Relaxed structures from a DFT study of F on O's site next to Mg on Ti's site in TiO2 (I41/amd)

They can include metastable forms and reference structures, such as a clean host or a free molecule. Learned potentials proposed many of the starting structures, and made any amorphous part.

A periodic cell (1 F, 1 Mg, 107 O and 53 Ti atoms, charge -1), relaxed in HSE06:
162
Lattice="-3.7593 7.5187 9.5863 -7.5187 3.7593 -9.5863 -13.1577 -1.8797 4.7931" pbc="T T T"
Ti -9.397 3.741 -7.197
O -11.282 3.75 -6.784
O -7.516 3.763 -6.773
O -13.161 3.73 -5.219
O -9.396 3.73 -5.221
Ti -11.279 3.674 -4.815
Ti -15.037 3.762 -4.794
Ti -7.519 3.759 -4.798
O -11.271 1.849 -4.386
O -18.781 1.885 -4.37
O -15.028 1.882 -4.371
O -7.511 1.875 -4.375
O -3.747 1.885 -4.376
O -11.28 5.576 -4.446
O -7.532 5.635 -4.377
O -11.278 7.443 -2.911
O -11.275 3.744 -2.846
O -18.805 3.763 -2.82
O -15.054 3.764 -2.822
O -7.516 3.756 -2.821
Ti -18.794 1.863 -2.405
Ti -15.041 1.876 -2.405
Ti -11.273 1.879 -2.393
Ti -7.517 1.875 -2.403
Ti -3.76 1.878 -2.402
Ti -15.046 5.64 -2.4
Ti -7.519 5.637 -2.402
Ti -11.279 5.653 -2.393
O -16.919 1.888 -1.976
O -13.16 1.904 -1.991
O -9.396 1.878 -1.981
O -5.643 1.883 -1.976
O -16.927 5.637 -1.974
O -13.166 5.633 -1.982
O -9.394 5.627 -1.981
O -18.797 1.881 -0.417
O -15.04 1.913 -0.424
O -11.277 1.913 -0.432
O -7.523 1.883 -0.42
O -3.763 1.879 -0.419
O -18.806 5.635 -0.416
O -15.044 5.65 -0.421
O -7.518 5.641 -0.42
O -11.278 5.664 -0.438
O -11.28 9.399 -0.303
Ti -16.922 1.885 -0.001
Ti -9.398 1.887 0.001
Ti -5.645 1.879 0.002
Ti -1.888 1.873 0
Ti -13.166 1.973 -0.018
Ti -20.683 5.65 0.007
Ti -16.927 5.647 0.002
Ti -5.641 5.641 0
Ti -13.168 5.684 -0.004
Ti -9.394 5.65 0.001
Ti -13.114 9.407 -0.034
Ti -9.447 9.398 -0.031
O -13.157 0.069 0.35
O -9.419 0.007 0.417
O -5.659 0.003 0.42
O -1.895 0.004 0.417
O -16.922 3.763 0.421
O -13.154 3.796 0.409
O -9.399 3.767 0.418
O -5.644 3.76 0.418
O -16.94 7.514 0.425
O -13.176 7.525 0.421
O -9.381 7.517 0.426
O -16.924 1.883 1.974
O -13.158 1.904 1.95
O -9.393 1.888 1.971
O -5.646 1.879 1.976
O -1.873 1.878 1.971
O -20.664 5.631 1.976
O -16.917 5.636 1.979
O -13.15 5.647 1.974
O -9.4 5.64 1.975
O -5.634 5.636 1.979
O -16.923 9.397 1.985
O -13.163 9.4 1.997
O -9.384 9.399 2.001
Ti -13.158 -0.011 2.4
Ti -9.401 0 2.389
Ti -5.646 -0.005 2.39
Ti -16.916 3.762 2.395
Ti -13.15 3.767 2.408
Ti -9.389 3.768 2.396
Ti -5.628 3.761 2.395
Ti -20.718 7.519 2.424
Ti -16.936 7.521 2.408
Ti -13.161 7.533 2.406
Ti -9.387 7.535 2.397
O -15.044 0.017 2.812
O -11.275 0.021 2.813
O -7.523 0.013 2.814
O -3.761 3.732 2.787
O -18.796 3.757 2.819
O -15.037 3.763 2.816
O -11.273 3.765 2.819
O -7.517 3.767 2.82
O -18.781 7.517 2.83
O -15.034 7.509 2.819
O -11.271 7.521 2.819
O -7.513 7.508 2.824
O -22.496 7.52 2.854
O -13.158 -0.015 4.356
O -9.399 0 4.373
O -16.915 3.752 4.375
O -13.155 3.757 4.37
O -9.395 3.757 4.377
O -5.631 3.757 4.374
O -20.647 7.517 4.403
O -16.904 7.506 4.382
O -13.151 7.508 4.374
O -9.392 7.516 4.38
Ti -11.273 -0.002 4.794
Ti -3.762 3.593 4.803
Ti -15.041 3.746 4.793
Ti -11.272 3.761 4.798
Ti -7.515 3.77 4.799
Ti -18.817 7.517 4.792
Ti -15.047 7.479 4.787
Ti -11.276 7.512 4.789
Ti -7.517 7.511 4.797
F -3.761 5.64 5.094
O -15.028 1.876 5.207
O -11.281 1.879 5.211
O -7.505 1.88 5.208
O -18.786 5.632 5.218
O -15.027 5.625 5.212
O -11.272 5.636 5.213
O -7.502 5.639 5.214
O -15.05 3.752 6.769
O -11.287 3.756 6.769
O -7.541 3.754 6.768
O -18.804 7.521 6.782
O -15.038 7.512 6.773
O -11.286 7.517 6.771
O -7.538 7.526 6.771
Ti -15.048 1.874 7.19
Ti -11.289 1.873 7.19
Ti -18.781 5.636 7.191
Ti -15.041 5.634 7.2
Ti -11.272 5.637 7.202
Ti -7.485 5.64 7.219
Mg -3.762 5.641 7.187
O -13.163 1.884 7.614
O -13.169 5.63 7.614
O -9.424 5.636 7.622
O -5.705 5.641 7.645
O -16.92 5.659 7.584
O -15.049 1.873 9.166
O -18.788 5.643 9.172
O -15.052 5.641 9.168
O -11.301 5.641 9.174
O -7.556 5.639 9.196
Ti -13.156 5.633 9.591
Ti -9.388 5.635 9.583
Ti -16.919 5.81 9.596
O -13.18 3.758 10.008
O -16.918 5.719 11.471
O -13.145 5.648 11.565

A periodic cell (1 F, 1 Mg, 107 O and 53 Ti atoms, charge -1), relaxed in DD-r2SCAN (16.6% exact exchange):
162
Lattice="-3.7584 7.5168 9.5413 -7.5168 3.7584 -9.5413 -13.1544 -1.8792 4.7706" pbc="T T T"
Ti -9.395 3.739 -7.162
O -11.278 3.749 -6.756
O -7.513 3.76 -6.747
O -13.156 3.73 -5.185
O -9.394 3.73 -5.187
Ti -11.275 3.676 -4.788
Ti -15.032 3.76 -4.769
Ti -7.516 3.757 -4.774
O -11.267 1.849 -4.368
O -18.775 1.883 -4.355
O -15.024 1.88 -4.356
O -7.509 1.874 -4.359
O -3.744 1.883 -4.361
O -11.277 5.578 -4.425
O -7.53 5.633 -4.361
O -11.274 7.447 -2.885
O -11.271 3.744 -2.822
O -18.8 3.76 -2.798
O -15.049 3.762 -2.8
O -7.514 3.755 -2.799
Ti -18.789 1.861 -2.392
Ti -15.036 1.874 -2.392
Ti -11.271 1.877 -2.38
Ti -7.515 1.874 -2.39
Ti -3.759 1.877 -2.388
Ti -15.041 5.637 -2.387
Ti -7.517 5.635 -2.389
Ti -11.275 5.652 -2.379
O -16.913 1.887 -1.972
O -13.156 1.902 -1.986
O -9.393 1.877 -1.976
O -5.641 1.882 -1.971
O -16.921 5.635 -1.97
O -13.161 5.631 -1.977
O -9.392 5.625 -1.976
O -18.791 1.879 -0.407
O -15.035 1.909 -0.413
O -11.274 1.909 -0.42
O -7.52 1.881 -0.409
O -3.761 1.879 -0.408
O -18.8 5.632 -0.406
O -15.039 5.646 -0.41
O -7.515 5.638 -0.41
O -11.275 5.66 -0.425
O -11.276 9.396 -0.299
Ti -16.917 1.883 0.001
Ti -9.395 1.885 0.003
Ti -5.643 1.878 0.004
Ti -1.886 1.872 0.002
Ti -13.162 1.967 -0.013
Ti -20.677 5.648 0.009
Ti -16.921 5.645 0.004
Ti -9.392 5.648 0.003
Ti -5.638 5.639 0.001
Ti -13.164 5.68 -0.001
Ti -13.109 9.404 -0.036
Ti -9.444 9.395 -0.033
O -13.153 0.063 0.347
O -9.416 0.006 0.41
O -5.655 0.003 0.413
O -1.894 0.004 0.41
O -16.917 3.761 0.414
O -13.15 3.792 0.403
O -9.396 3.765 0.411
O -5.642 3.758 0.411
O -16.934 7.512 0.417
O -13.172 7.522 0.414
O -9.377 7.514 0.418
O -16.919 1.882 1.974
O -13.154 1.901 1.951
O -9.389 1.886 1.971
O -5.644 1.879 1.976
O -1.873 1.877 1.972
O -20.658 5.629 1.975
O -16.912 5.634 1.978
O -13.147 5.645 1.973
O -9.397 5.638 1.975
O -5.632 5.634 1.978
O -16.917 9.395 1.984
O -13.16 9.397 1.994
O -9.381 9.396 1.998
Ti -13.154 -0.014 2.391
Ti -9.397 -0.001 2.381
Ti -5.643 -0.005 2.381
Ti -16.911 3.76 2.385
Ti -13.146 3.765 2.397
Ti -9.386 3.766 2.386
Ti -5.626 3.76 2.387
Ti -20.712 7.517 2.414
Ti -16.93 7.519 2.398
Ti -13.157 7.533 2.395
Ti -9.385 7.533 2.387
O -15.039 0.015 2.794
O -11.272 0.019 2.795
O -7.519 0.012 2.796
O -3.759 3.732 2.772
O -18.79 3.755 2.8
O -15.032 3.761 2.798
O -11.27 3.762 2.8
O -7.514 3.765 2.802
O -22.493 7.517 2.832
O -18.776 7.514 2.812
O -15.03 7.507 2.801
O -11.268 7.519 2.8
O -7.51 7.506 2.805
O -13.154 -0.015 4.346
O -9.395 0 4.361
O -16.91 3.75 4.362
O -13.151 3.756 4.359
O -9.392 3.754 4.365
O -5.629 3.761 4.363
O -20.643 7.514 4.389
O -16.9 7.504 4.37
O -13.147 7.507 4.363
O -9.39 7.515 4.367
Ti -11.269 -0.004 4.774
Ti -3.76 3.599 4.785
Ti -15.036 3.745 4.772
Ti -11.268 3.759 4.778
Ti -7.513 3.768 4.779
Ti -18.811 7.514 4.77
Ti -15.041 7.478 4.767
Ti -11.273 7.509 4.768
Ti -7.515 7.508 4.776
F -3.759 5.637 5.069
O -15.024 1.875 5.178
O -11.278 1.878 5.182
O -7.501 1.879 5.179
O -18.781 5.63 5.188
O -15.023 5.623 5.183
O -11.268 5.634 5.184
O -7.504 5.637 5.184
O -15.045 3.751 6.746
O -11.284 3.755 6.747
O -7.539 3.753 6.745
O -11.283 7.515 6.748
O -7.536 7.523 6.748
O -18.798 7.518 6.759
O -15.034 7.509 6.751
Ti -15.043 1.873 7.159
Ti -11.285 1.871 7.159
Ti -18.776 5.634 7.16
Ti -15.037 5.63 7.168
Ti -11.268 5.635 7.17
Ti -7.482 5.637 7.185
Mg -3.76 5.639 7.154
O -16.915 5.655 7.546
O -13.16 1.882 7.574
O -13.164 5.629 7.574
O -9.419 5.634 7.581
O -5.698 5.638 7.6
O -15.044 1.878 9.133
O -18.782 5.635 9.138
O -15.048 5.632 9.135
O -11.295 5.639 9.14
O -7.549 5.637 9.159
Ti -13.152 5.631 9.548
Ti -9.384 5.633 9.539
Ti -16.914 5.799 9.556
O -13.171 3.756 9.956
O -16.913 5.71 11.43
O -13.14 5.645 11.519

A periodic cell (1 F, 1 Mg, 107 O and 53 Ti atoms, charge -1), relaxed in r2SCAN:
162
Lattice="-3.7774 7.5549 9.5809 -7.5549 3.7774 -9.5809 -13.221 -1.8887 4.7904" pbc="T T T"
Ti -9.442 3.758 -7.192
O -11.335 3.769 -6.788
O -7.552 3.78 -6.778
O -13.223 3.747 -5.203
O -9.441 3.749 -5.205
Ti -11.332 3.692 -4.807
Ti -15.108 3.779 -4.789
Ti -7.555 3.777 -4.794
O -18.87 1.892 -4.377
O -15.1 1.889 -4.378
O -11.323 1.857 -4.39
O -7.546 1.884 -4.381
O -3.763 1.892 -4.382
O -11.333 5.605 -4.448
O -7.568 5.662 -4.383
O -11.332 7.485 -2.892
O -18.895 3.779 -2.806
O -15.126 3.781 -2.808
O -11.329 3.762 -2.832
O -7.552 3.774 -2.807
Ti -18.883 1.87 -2.403
Ti -15.111 1.882 -2.402
Ti -11.327 1.886 -2.389
Ti -7.552 1.883 -2.4
Ti -3.778 1.886 -2.399
Ti -15.117 5.665 -2.397
Ti -11.332 5.68 -2.387
Ti -7.554 5.663 -2.399
O -16.999 1.897 -1.983
O -13.223 1.912 -1.998
O -9.441 1.887 -1.988
O -5.669 1.893 -1.983
O -17.007 5.664 -1.982
O -13.228 5.66 -1.989
O -9.439 5.653 -1.988
O -18.886 1.888 -0.405
O -15.111 1.919 -0.411
O -11.331 1.918 -0.418
O -7.558 1.89 -0.408
O -3.78 1.888 -0.406
O -18.894 5.659 -0.404
O -15.116 5.674 -0.409
O -11.332 5.688 -0.424
O -7.553 5.666 -0.408
O -11.333 9.443 -0.301
Ti -17.003 1.893 0
Ti -9.443 1.895 0.003
Ti -5.672 1.889 0.004
Ti -1.897 1.883 0.003
Ti -13.229 1.979 -0.013
Ti -20.782 5.677 0.009
Ti -17.007 5.674 0.004
Ti -13.232 5.711 -0.001
Ti -9.439 5.677 0.004
Ti -5.667 5.668 0.001
Ti -9.492 9.443 -0.034
Ti -13.177 9.452 -0.037
O -13.219 0.064 0.345
O -9.464 0.006 0.408
O -5.683 0.003 0.412
O -1.903 0.003 0.409
O -17.002 3.78 0.412
O -13.216 3.812 0.401
O -9.443 3.783 0.409
O -5.669 3.777 0.409
O -17.019 7.55 0.415
O -13.239 7.561 0.412
O -9.424 7.553 0.416
O -17.005 1.891 1.985
O -13.221 1.911 1.961
O -9.437 1.896 1.983
O -5.672 1.888 1.988
O -1.883 1.887 1.983
O -20.762 5.658 1.987
O -16.998 5.663 1.99
O -13.214 5.674 1.984
O -9.445 5.667 1.986
O -5.663 5.662 1.989
O -17.004 9.442 1.995
O -13.227 9.444 2.006
O -9.43 9.444 2.01
Ti -13.22 -0.014 2.403
Ti -9.444 -0.001 2.39
Ti -5.671 -0.006 2.39
Ti -16.996 3.779 2.395
Ti -13.212 3.784 2.408
Ti -9.433 3.784 2.397
Ti -5.654 3.779 2.397
Ti -20.816 7.554 2.423
Ti -17.016 7.557 2.408
Ti -13.223 7.57 2.406
Ti -9.432 7.571 2.397
O -15.115 0.017 2.802
O -11.329 0.02 2.803
O -7.558 0.013 2.805
O -18.885 3.775 2.808
O -15.108 3.781 2.806
O -11.327 3.782 2.808
O -7.552 3.784 2.811
O -3.778 3.754 2.78
O -15.107 7.544 2.809
O -7.548 7.545 2.814
O -22.609 7.556 2.839
O -18.872 7.553 2.82
O -11.325 7.557 2.808
O -13.221 -0.016 4.368
O -9.443 -0.001 4.383
O -16.996 3.769 4.384
O -13.218 3.774 4.38
O -9.44 3.772 4.387
O -5.657 3.78 4.385
O -16.986 7.542 4.392
O -13.214 7.544 4.384
O -20.749 7.551 4.41
O -9.437 7.553 4.388
Ti -11.326 -0.003 4.794
Ti -3.78 3.616 4.806
Ti -15.112 3.763 4.792
Ti -11.325 3.779 4.798
Ti -7.551 3.788 4.799
Ti -15.118 7.514 4.787
Ti -11.331 7.548 4.787
Ti -7.553 7.547 4.795
Ti -18.906 7.552 4.79
F -3.778 5.666 5.094
O -15.099 1.885 5.196
O -11.335 1.887 5.2
O -7.539 1.888 5.197
O -18.876 5.659 5.206
O -15.098 5.651 5.202
O -11.325 5.663 5.202
O -7.542 5.666 5.202
O -15.12 3.77 6.777
O -11.342 3.774 6.778
O -7.577 3.772 6.777
O -15.111 7.547 6.782
O -18.893 7.556 6.79
O -11.34 7.553 6.779
O -7.575 7.561 6.779
Ti -15.119 1.883 7.19
Ti -11.342 1.88 7.188
Ti -18.87 5.662 7.19
Ti -15.112 5.659 7.2
Ti -11.324 5.664 7.2
Ti -7.52 5.666 7.214
Mg -3.779 5.667 7.18
O -13.226 1.891 7.602
O -17.001 5.681 7.575
O -13.231 5.659 7.603
O -9.467 5.663 7.609
O -5.725 5.667 7.627
O -15.12 1.888 9.175
O -18.877 5.662 9.18
O -15.123 5.659 9.177
O -11.352 5.668 9.181
O -7.586 5.666 9.2
Ti -13.218 5.66 9.587
Ti -9.432 5.662 9.579
Ti -17 5.83 9.596
O -13.236 3.775 9.994
O -16.999 5.738 11.482
O -13.207 5.673 11.571

The perfect supercell (216 O and 108 Ti atoms), relaxed in r2SCAN:
324
Lattice="5.6661 -5.6661 -14.3713 -15.1097 7.5549 0 13.221 9.4436 -4.7904" pbc="T T T"
O 16.998 3.778 -18.752
O 9.444 7.555 -18.753
O 9.442 1.889 -17.176
O 13.22 1.889 -17.176
O 1.888 5.666 -17.176
O 5.665 5.666 -17.176
O 9.442 5.666 -17.176
O 13.22 5.666 -17.176
O 1.887 9.444 -17.176
O 5.665 9.444 -17.176
Ti 13.221 0 -16.766
Ti 5.666 3.778 -16.766
Ti 9.443 3.778 -16.767
Ti 13.221 3.778 -16.767
Ti 16.998 3.778 -16.767
Ti 1.889 7.555 -16.766
Ti 5.666 7.555 -16.767
Ti 9.443 7.555 -16.767
O 11.332 0 -16.357
O 3.777 3.778 -16.357
O 7.554 3.778 -16.357
O 11.332 3.778 -16.357
O 15.109 3.778 -16.357
O -0.001 7.555 -16.357
O 3.777 7.555 -16.357
O 7.554 7.555 -16.357
O 11.332 7.555 -16.357
O 3.777 11.333 -16.357
O 5.665 -3.777 -14.781
O -1.889 0 -14.781
O 1.888 0 -14.781
O 5.666 0 -14.781
O 9.443 0 -14.781
O -5.667 3.778 -14.781
O -1.889 3.778 -14.781
O 1.888 3.778 -14.781
O 5.666 3.778 -14.781
O 9.443 3.778 -14.781
O 13.221 3.778 -14.781
O -1.889 7.555 -14.781
O 1.888 7.555 -14.781
O 5.666 7.555 -14.781
O 9.443 7.555 -14.781
O 1.888 11.333 -14.781
Ti 3.776 -3.777 -14.371
Ti 7.554 -3.777 -14.371
Ti -3.778 0 -14.371
Ti -0.001 0 -14.371
Ti 3.777 0 -14.371
Ti 7.554 0 -14.371
Ti 11.332 0 -14.371
Ti -3.778 3.778 -14.371
Ti -0.001 3.778 -14.371
Ti 3.777 3.778 -14.371
Ti 7.554 3.777 -14.371
Ti 11.331 3.777 -14.371
Ti 15.109 3.778 -14.371
Ti -0.001 7.555 -14.371
Ti 3.777 7.555 -14.371
Ti 7.554 7.555 -14.371
Ti 11.331 7.555 -14.371
Ti 3.776 11.333 -14.371
O 0 -1.888 -13.962
O 3.777 -1.889 -13.962
O 7.555 -1.889 -13.962
O -7.555 1.889 -13.962
O -3.778 1.889 -13.962
O 0 1.889 -13.962
O 3.777 1.889 -13.962
O 7.555 1.889 -13.962
O 11.332 1.889 -13.962
O -3.778 5.666 -13.962
O 0 5.666 -13.962
O 3.777 5.666 -13.962
O 7.555 5.666 -13.962
O 11.332 5.666 -13.962
O 15.11 5.666 -13.962
O 0 9.444 -13.962
O 3.777 9.444 -13.962
O 7.555 9.444 -13.962
O 3.776 -3.777 -12.385
O -3.779 0 -12.385
O -0.001 0 -12.385
O 3.776 0 -12.385
O 7.554 0 -12.385
O -7.556 3.778 -12.385
O -3.779 3.778 -12.385
O -0.001 3.778 -12.385
O 3.776 3.778 -12.385
O 7.554 3.777 -12.385
O 11.331 3.778 -12.385
O -3.779 7.555 -12.385
O -0.001 7.555 -12.385
O 3.776 7.555 -12.385
O 7.554 7.555 -12.385
O 11.331 7.555 -12.385
O -0.001 11.333 -12.385
O 3.776 11.333 -12.385
Ti 0 -1.888 -11.976
Ti 3.777 -1.888 -11.976
Ti 7.555 -1.889 -11.976
Ti -7.555 1.889 -11.976
Ti -3.778 1.889 -11.976
Ti 0 1.889 -11.976
Ti 3.777 1.889 -11.976
Ti 7.555 1.889 -11.976
Ti 11.332 1.889 -11.976
Ti -3.778 5.666 -11.976
Ti 0 5.666 -11.976
Ti 3.777 5.666 -11.976
Ti 7.555 5.666 -11.976
Ti 11.332 5.666 -11.976
Ti 15.109 5.667 -11.976
Ti 0 9.444 -11.976
Ti 3.777 9.444 -11.976
Ti 7.555 9.444 -11.976
O 1.888 -1.888 -11.567
O 5.665 -1.888 -11.567
O -5.667 1.889 -11.567
O -1.889 1.889 -11.567
O 1.888 1.889 -11.567
O 5.666 1.889 -11.567
O 9.443 1.889 -11.567
O -5.667 5.666 -11.567
O -1.889 5.666 -11.567
O 1.888 5.666 -11.567
O 5.666 5.666 -11.567
O 9.443 5.666 -11.567
O 13.22 5.666 -11.567
O -1.889 9.444 -11.567
O 1.888 9.444 -11.567
O 5.666 9.444 -11.567
O 9.443 9.444 -11.567
O 1.888 13.221 -11.567
O -0.001 -1.888 -9.99
O 3.777 -1.888 -9.99
O -7.555 1.889 -9.99
O -3.778 1.889 -9.99
O -0.001 1.889 -9.99
O 3.777 1.889 -9.99
O 7.554 1.889 -9.99
O -7.555 5.666 -9.99
O -3.778 5.666 -9.99
O 0 5.667 -9.99
O 3.777 5.666 -9.99
O 7.554 5.666 -9.99
O 11.332 5.666 -9.99
O -3.778 9.444 -9.99
O 0 9.444 -9.99
O 3.777 9.444 -9.99
O 7.554 9.444 -9.99
O -0.001 13.221 -9.99
Ti 1.888 -1.889 -9.581
Ti 5.665 -1.888 -9.581
Ti -5.667 1.889 -9.581
Ti -1.89 1.889 -9.581
Ti 1.888 1.889 -9.581
Ti 5.665 1.889 -9.581
Ti 9.443 1.889 -9.581
Ti -5.667 5.666 -9.581
Ti -1.89 5.666 -9.581
Ti 1.888 5.666 -9.581
Ti 5.665 5.666 -9.581
Ti 9.443 5.666 -9.581
Ti 13.22 5.666 -9.581
Ti -1.89 9.444 -9.581
Ti 1.888 9.444 -9.581
Ti 5.665 9.444 -9.581
Ti 9.443 9.444 -9.581
Ti 1.888 13.221 -9.581
O -1.889 0 -9.172
O 1.889 0 -9.172
O 5.666 0 -9.172
O -9.444 3.778 -9.172
O -5.666 3.778 -9.172
O -1.889 3.778 -9.172
O 1.889 3.778 -9.172
O 5.666 3.778 -9.172
O 9.443 3.778 -9.172
O -5.666 7.555 -9.172
O -1.889 7.555 -9.172
O 1.889 7.555 -9.172
O 5.666 7.555 -9.172
O 9.444 7.555 -9.172
O 13.221 7.555 -9.172
O -1.889 11.333 -9.172
O 1.889 11.333 -9.172
O 5.666 11.333 -9.172
O 1.887 -1.888 -7.595
O -5.667 1.889 -7.595
O -1.89 1.889 -7.595
O 1.887 1.889 -7.595
O 5.665 1.889 -7.595
O -9.445 5.666 -7.595
O -5.667 5.666 -7.595
O -1.89 5.666 -7.595
O 1.888 5.666 -7.595
O 5.665 5.666 -7.595
O 9.442 5.666 -7.595
O -5.667 9.444 -7.595
O -1.89 9.444 -7.595
O 1.888 9.444 -7.595
O 5.665 9.444 -7.595
O 9.442 9.444 -7.595
O -1.89 13.221 -7.595
O 1.887 13.221 -7.595
Ti -1.889 0 -7.186
Ti 1.888 0 -7.186
Ti 5.666 0 -7.186
Ti -9.444 3.778 -7.186
Ti -5.666 3.778 -7.186
Ti -1.889 3.778 -7.186
Ti 1.888 3.778 -7.186
Ti 5.666 3.778 -7.186
Ti 9.443 3.778 -7.186
Ti -5.667 7.555 -7.186
Ti -1.889 7.555 -7.186
Ti 1.888 7.555 -7.186
Ti 5.666 7.555 -7.186
Ti 9.443 7.555 -7.186
Ti 13.221 7.555 -7.186
Ti -1.889 11.333 -7.186
Ti 1.888 11.333 -7.186
Ti 5.666 11.333 -7.186
O -0.001 0 -6.776
O 3.777 0 -6.776
O -7.556 3.778 -6.776
O -3.778 3.778 -6.776
O -0.001 3.778 -6.777
O 3.777 3.778 -6.776
O 7.554 3.778 -6.776
O -7.556 7.555 -6.776
O -3.778 7.555 -6.776
O -0.001 7.555 -6.776
O 3.777 7.555 -6.776
O 7.554 7.555 -6.776
O 11.332 7.555 -6.776
O -3.778 11.332 -6.776
O -0.001 11.332 -6.776
O 3.777 11.333 -6.776
O 7.554 11.333 -6.776
O -0.001 15.11 -6.776
O -1.889 0 -5.2
O 1.888 0 -5.2
O -9.444 3.778 -5.2
O -5.667 3.778 -5.2
O -1.889 3.778 -5.2
O 1.888 3.778 -5.2
O 5.666 3.778 -5.2
O -9.444 7.555 -5.2
O -5.667 7.555 -5.2
O -1.889 7.555 -5.2
O 1.888 7.555 -5.2
O 5.666 7.555 -5.2
O 9.443 7.555 -5.2
O -5.667 11.333 -5.2
O -1.889 11.333 -5.2
O 1.888 11.333 -5.2
O 5.666 11.333 -5.2
O -1.889 15.11 -5.2
Ti -0.001 0 -4.79
Ti 3.776 0 -4.79
Ti -7.556 3.778 -4.79
Ti -3.778 3.778 -4.791
Ti -0.001 3.778 -4.791
Ti 3.777 3.778 -4.791
Ti 7.554 3.778 -4.79
Ti -7.556 7.555 -4.79
Ti -3.778 7.555 -4.79
Ti -0.001 7.555 -4.79
Ti 3.776 7.555 -4.79
Ti 7.554 7.555 -4.79
Ti 11.331 7.555 -4.79
Ti -3.778 11.332 -4.79
Ti -0.001 11.332 -4.79
Ti 3.776 11.332 -4.79
Ti 7.554 11.333 -4.79
Ti -0.001 15.11 -4.79
O -3.777 1.889 -4.381
O 0 1.889 -4.381
O 3.777 1.889 -4.381
O -11.332 5.667 -4.381
O -7.555 5.667 -4.381
O -3.778 5.666 -4.381
O 0 5.666 -4.381
O 3.777 5.666 -4.381
O 7.555 5.666 -4.381
O -7.555 9.444 -4.381
O -3.777 9.444 -4.381
O 0 9.444 -4.381
O 3.777 9.444 -4.381
O 7.555 9.444 -4.381
O -3.777 13.221 -4.381
O 0 13.221 -4.381
O -0.001 0 -2.804
O -7.556 3.778 -2.804
O -3.779 3.778 -2.805
O -0.001 3.778 -2.805
O 3.776 3.778 -2.804
O -11.334 7.555 -2.804
O -7.556 7.555 -2.804
O -3.779 7.555 -2.804
O -0.001 7.555 -2.804
O -7.556 11.333 -2.804
Ti -3.778 1.889 -2.395
Ti 0 1.889 -2.395
Ti 3.777 1.889 -2.395
Ti -11.333 5.667 -2.395
Ti -7.555 5.667 -2.395
Ti -3.778 5.666 -2.395
Ti 0 5.666 -2.395
Ti 3.777 5.667 -2.395
Ti -7.555 9.444 -2.395
Ti -3.778 9.444 -2.395
O -1.89 1.889 -1.986
O 1.888 1.889 -1.986
O -9.444 5.666 -1.986
O -5.667 5.666 -1.986
O -1.889 5.666 -1.986
O 1.888 5.666 -1.986
O -9.444 9.444 -1.986
O -5.667 9.444 -1.986
O -3.778 1.889 -0.409
O -11.333 5.666 -0.409
